Relaxed structures: Fm-3m LiCl(100) on Pnma CsPbBr3(010)

5 cells of LiCl(100) on 1 of CsPbBr3(010), with [031] along [001]; the film is strained by +4.9% and −1.2% in the plane and −0.9% along its normal. The learned potential PET-MAD placed the film on the substrate, for up to three pairs of terminations. DFT then relaxed up to 6 Å on each side of the interface, with the rest of the substrate held and the rest of the film rigid, and the same atoms of each slab alone.

The interface (24 Br, 40 Cl, 8 Cs, 40 Li and 8 Pb atoms), relaxed in r2SCAN+rVV10:
120
Lattice="7.9385 0 0 0 8.429 0 0 0 56" pbc="T T F"
Br 0.334 0.029 7.321
Br 3.622 4.257 7.326
Cs 7.91 3.66 7.608
Cs 4.011 7.874 7.608
Br 5.485 1.664 9.928
Br 6.424 5.88 9.93
Pb 3.96 4.213 10.249
Pb 0.011 8.424 10.245
Br 1.503 2.573 10.718
Br 2.468 6.785 10.717
Cs 3.791 0.582 13.28
Br 4.482 4.184 13.28
Cs 0.179 4.796 13.28
Br 7.426 8.398 13.28
Br 1.507 2.561 15.811
Br 2.463 6.776 15.811
Pb 0 0 16.219
Pb 3.969 4.215 16.219
Br 5.476 1.653 16.627
Br 6.432 5.868 16.627
Br 0.513 0.031 19.158
Cs 7.76 3.633 19.158
Br 3.457 4.245 19.158
Cs 4.148 7.847 19.158
Br 5.476 1.653 21.689
Br 6.432 5.868 21.689
Pb 0 0 22.097
Pb 3.969 4.215 22.097
Br 1.507 2.561 22.506
Br 2.463 6.776 22.506
Cs 3.704 0.591 25.038
Cs 0.205 4.825 25.025
Br 7.369 8.426 24.988
Br 4.446 4.194 25.17
Br 1.524 2.619 27.48
Br 2.43 6.723 27.462
Pb 7.848 0.075 27.917
Pb 3.962 4.296 27.998
Br 6.582 5.817 28.142
Br 5.284 1.424 28.159
Cl 7.756 0.158 30.864
Li 5.208 1.064 30.877
Li 6.812 5.92 30.892
Cl 2.905 1.94 31.014
Cl 6.058 3.553 31.04
Cl 1.374 5.19 30.975
Cl 4.471 6.871 30.998
Li 0.584 2.813 31.088
Li 2.173 7.61 31.12
Li 3.689 4.349 31.352
Li 7.662 0.143 33.538
Cl 5.315 0.993 33.49
Li 2.916 1.812 33.504
Cl 0.527 2.686 33.536
Li 6.099 3.521 33.525
Li 1.298 5.221 33.52
Cl 6.902 6.085 33.5
Li 4.544 6.95 33.493
Cl 2.113 7.764 33.534
Cl 3.707 4.392 33.636
Cl 7.681 0.167 36.052
Li 5.3 1.01 36.052
Cl 2.918 1.853 36.052
Li 0.537 2.696 36.052
Cl 6.094 3.539 36.052
Li 3.712 4.382 36.052
Cl 1.331 5.225 36.052
Li 6.888 6.067 36.052
Cl 4.506 6.91 36.052
Li 2.124 7.753 36.052
Li 7.681 0.167 38.569
Cl 5.3 1.01 38.569
Li 2.918 1.853 38.569
Cl 0.537 2.696 38.569
Li 6.094 3.539 38.569
Cl 3.712 4.382 38.569
Li 1.331 5.225 38.569
Cl 6.888 6.067 38.569
Li 4.506 6.91 38.569
Cl 2.124 7.753 38.569
Cl 7.681 0.167 41.087
Li 5.3 1.01 41.087
Cl 2.918 1.853 41.087
Li 0.537 2.696 41.087
Cl 6.094 3.539 41.087
Li 3.712 4.382 41.087
Cl 1.331 5.225 41.087
Li 6.888 6.067 41.087
Cl 4.506 6.91 41.087
Li 2.124 7.753 41.087
Li 7.681 0.167 43.605
Cl 5.3 1.01 43.605
Li 2.918 1.853 43.605
Cl 0.537 2.696 43.605
Li 6.094 3.539 43.605
Cl 3.712 4.382 43.605
Li 1.331 5.225 43.605
Cl 6.888 6.067 43.605
Li 4.506 6.91 43.605
Cl 2.124 7.753 43.605
Cl 7.679 0.163 46.096
Cl 2.916 1.849 46.096
Cl 6.092 3.535 46.096
Cl 1.329 5.221 46.096
Cl 4.504 6.906 46.096
Li 5.31 1.02 46.16
Li 0.547 2.706 46.16
Li 3.723 4.392 46.16
Li 6.898 6.078 46.16
Li 2.135 7.763 46.16
Li 7.684 0.171 48.506
Li 2.921 1.857 48.506
Li 6.096 3.542 48.506
Li 1.333 5.228 48.506
Li 4.508 6.914 48.506
Cl 5.3 1.007 48.68
Cl 0.536 2.693 48.68
Cl 3.712 4.379 48.68
Cl 6.887 6.065 48.68
Cl 2.124 7.75 48.68

The strained slab of Fm-3m LiCl(100) alone (40 Cl and 40 Li atoms), relaxed in r2SCAN+rVV10:
80
Lattice="7.9385 0 0 0 8.429 0 0 0 30.72" pbc="T T F"
Cl 7.684 0.165 6.513
Cl 2.92 1.853 6.515
Cl 6.094 3.541 6.514
Cl 1.327 5.219 6.512
Cl 4.504 6.916 6.516
Li 5.301 0.984 6.69
Li 0.531 2.696 6.692
Li 3.707 4.361 6.694
Li 6.893 6.049 6.689
Li 2.122 7.763 6.693
Li 7.683 0.163 9.023
Li 2.92 1.864 9.022
Li 6.095 3.547 9.02
Li 1.335 5.218 9.019
Li 4.511 6.918 9.017
Cl 5.301 1.009 9.09
Cl 0.537 2.696 9.092
Cl 3.712 4.38 9.091
Cl 6.887 6.067 9.089
Cl 2.124 7.753 9.089
Cl 7.682 0.169 11.58
Li 5.301 1.012 11.58
Cl 2.919 1.854 11.58
Li 0.537 2.697 11.58
Cl 6.094 3.54 11.58
Li 3.713 4.383 11.58
Cl 1.331 5.226 11.58
Li 6.888 6.069 11.58
Cl 4.507 6.912 11.58
Li 2.125 7.755 11.58
Li 7.682 0.169 14.098
Cl 5.301 1.012 14.098
Li 2.919 1.854 14.098
Cl 0.537 2.697 14.098
Li 6.094 3.54 14.098
Cl 3.713 4.383 14.098
Li 1.331 5.226 14.098
Cl 6.888 6.069 14.098
Li 4.507 6.912 14.098
Cl 2.125 7.755 14.098
Cl 7.682 0.169 16.615
Li 5.301 1.012 16.615
Cl 2.919 1.854 16.615
Li 0.537 2.697 16.615
Cl 6.094 3.54 16.615
Li 3.713 4.383 16.615
Cl 1.331 5.226 16.615
Li 6.888 6.069 16.615
Cl 4.507 6.912 16.615
Li 2.125 7.755 16.615
Li 7.682 0.169 19.133
Cl 5.301 1.012 19.133
Li 2.919 1.854 19.133
Cl 0.537 2.697 19.133
Li 6.094 3.54 19.133
Cl 3.713 4.383 19.133
Li 1.331 5.226 19.133
Cl 6.888 6.069 19.133
Li 4.507 6.912 19.133
Cl 2.125 7.755 19.133
Cl 7.68 0.165 21.624
Cl 2.917 1.85 21.624
Cl 6.093 3.536 21.624
Cl 1.329 5.222 21.624
Cl 4.505 6.908 21.624
Li 5.311 1.022 21.688
Li 0.548 2.707 21.688
Li 3.723 4.393 21.688
Li 6.899 6.079 21.688
Li 2.136 7.765 21.688
Li 7.684 0.172 24.035
Li 2.921 1.858 24.035
Li 6.097 3.544 24.035
Li 1.334 5.23 24.035
Li 4.509 6.915 24.035
Cl 5.3 1.009 24.208
Cl 0.537 2.694 24.208
Cl 3.713 4.38 24.208
Cl 6.888 6.066 24.208
Cl 2.125 7.752 24.208

The interface (24 Br, 40 Cl, 8 Cs, 40 Li and 8 Pb atoms), relaxed in r2SCAN+rVV10:
120
Lattice="7.9385 0 0 0 8.429 0 0 0 56" pbc="T T F"
Br 1.505 2.503 7.251
Br 2.477 6.724 7.251
Pb 3.928 4.142 7.474
Pb 0.044 8.354 7.474
Br 5.606 1.722 8.032
Br 6.309 5.936 8.039
Br 0.515 0.004 10.3
Br 3.457 4.221 10.304
Cs 4.153 7.87 10.349
Cs 7.768 3.653 10.35
Br 5.476 1.653 12.896
Br 6.432 5.868 12.896
Pb 0 0 13.304
Pb 3.969 4.215 13.304
Br 1.507 2.561 13.713
Br 2.463 6.776 13.713
Cs 3.791 0.582 16.244
Br 4.482 4.184 16.244
Cs 0.179 4.796 16.244
Br 7.426 8.398 16.244
Br 1.507 2.561 18.775
Br 2.463 6.776 18.775
Pb 0 0 19.183
Pb 3.969 4.215 19.183
Br 5.476 1.653 19.591
Br 6.432 5.868 19.591
Br 0.513 0.031 22.122
Cs 7.76 3.633 22.122
Br 3.457 4.245 22.122
Cs 4.148 7.847 22.122
Br 5.505 1.665 24.568
Br 6.425 5.919 24.648
Pb 7.931 0.051 25.096
Pb 4.036 4.22 25.109
Br 2.406 6.705 25.433
Br 1.549 2.562 25.461
Cs 3.863 0.541 27.678
Cs 0.144 4.86 27.795
Br 4.613 4.056 28.008
Br 7.445 0.087 28.064
Li 7.197 0.304 30.749
Cl 0.018 2.891 30.948
Cl 4.718 1.199 30.995
Li 5.463 3.686 30.97
Cl 6.345 6.182 31.001
Cl 1.662 7.846 31.024
Cl 3.08 4.56 31.162
Li 2.366 2.082 31.257
Li 3.956 6.912 31.278
Li 0.781 5.441 31.358
Cl 7.143 0.322 33.531
Li 4.797 1.18 33.525
Li 7.876 2.788 33.525
Cl 2.359 1.995 33.623
Cl 5.548 3.68 33.563
Li 3.175 4.518 33.615
Li 6.346 6.241 33.552
Cl 3.976 7.073 33.636
Li 1.568 7.932 33.556
Cl 0.764 5.388 33.672
Li 7.133 0.32 36.111
Cl 4.752 1.163 36.111
Li 2.37 2.005 36.111
Cl 7.927 2.848 36.111
Li 5.545 3.691 36.111
Cl 3.164 4.534 36.111
Li 0.782 5.377 36.111
Cl 6.339 6.22 36.111
Li 3.958 7.063 36.111
Cl 1.576 7.906 36.111
Cl 7.133 0.32 38.629
Li 4.752 1.163 38.629
Cl 2.37 2.005 38.629
Li 7.927 2.848 38.629
Cl 5.545 3.691 38.629
Li 3.164 4.534 38.629
Cl 0.782 5.377 38.629
Li 6.339 6.22 38.629
Cl 3.958 7.063 38.629
Li 1.576 7.906 38.629
Li 7.133 0.32 41.147
Cl 4.752 1.163 41.147
Li 2.37 2.005 41.147
Cl 7.927 2.848 41.147
Li 5.545 3.691 41.147
Cl 3.164 4.534 41.147
Li 0.782 5.377 41.147
Cl 6.339 6.22 41.147
Li 3.958 7.063 41.147
Cl 1.576 7.906 41.147
Cl 7.133 0.32 43.664
Li 4.752 1.163 43.664
Cl 2.37 2.005 43.664
Li 7.927 2.848 43.664
Cl 5.545 3.691 43.664
Li 3.164 4.534 43.664
Cl 0.782 5.377 43.664
Li 6.339 6.22 43.664
Cl 3.958 7.063 43.664
Li 1.576 7.906 43.664
Li 7.143 0.33 46.22
Cl 4.75 1.158 46.156
Li 2.38 2.016 46.22
Cl 7.925 2.844 46.156
Li 5.556 3.701 46.22
Cl 3.162 4.53 46.156
Li 0.793 5.387 46.22
Cl 6.337 6.216 46.156
Li 3.968 7.073 46.22
Cl 1.574 7.902 46.156
Li 4.754 1.166 48.566
Li 7.929 2.852 48.566
Li 3.166 4.538 48.566
Li 6.341 6.223 48.566
Li 1.579 7.909 48.566
Cl 7.133 0.317 48.739
Cl 2.37 2.002 48.739
Cl 5.545 3.688 48.739
Cl 0.782 5.374 48.739
Cl 3.958 7.06 48.739
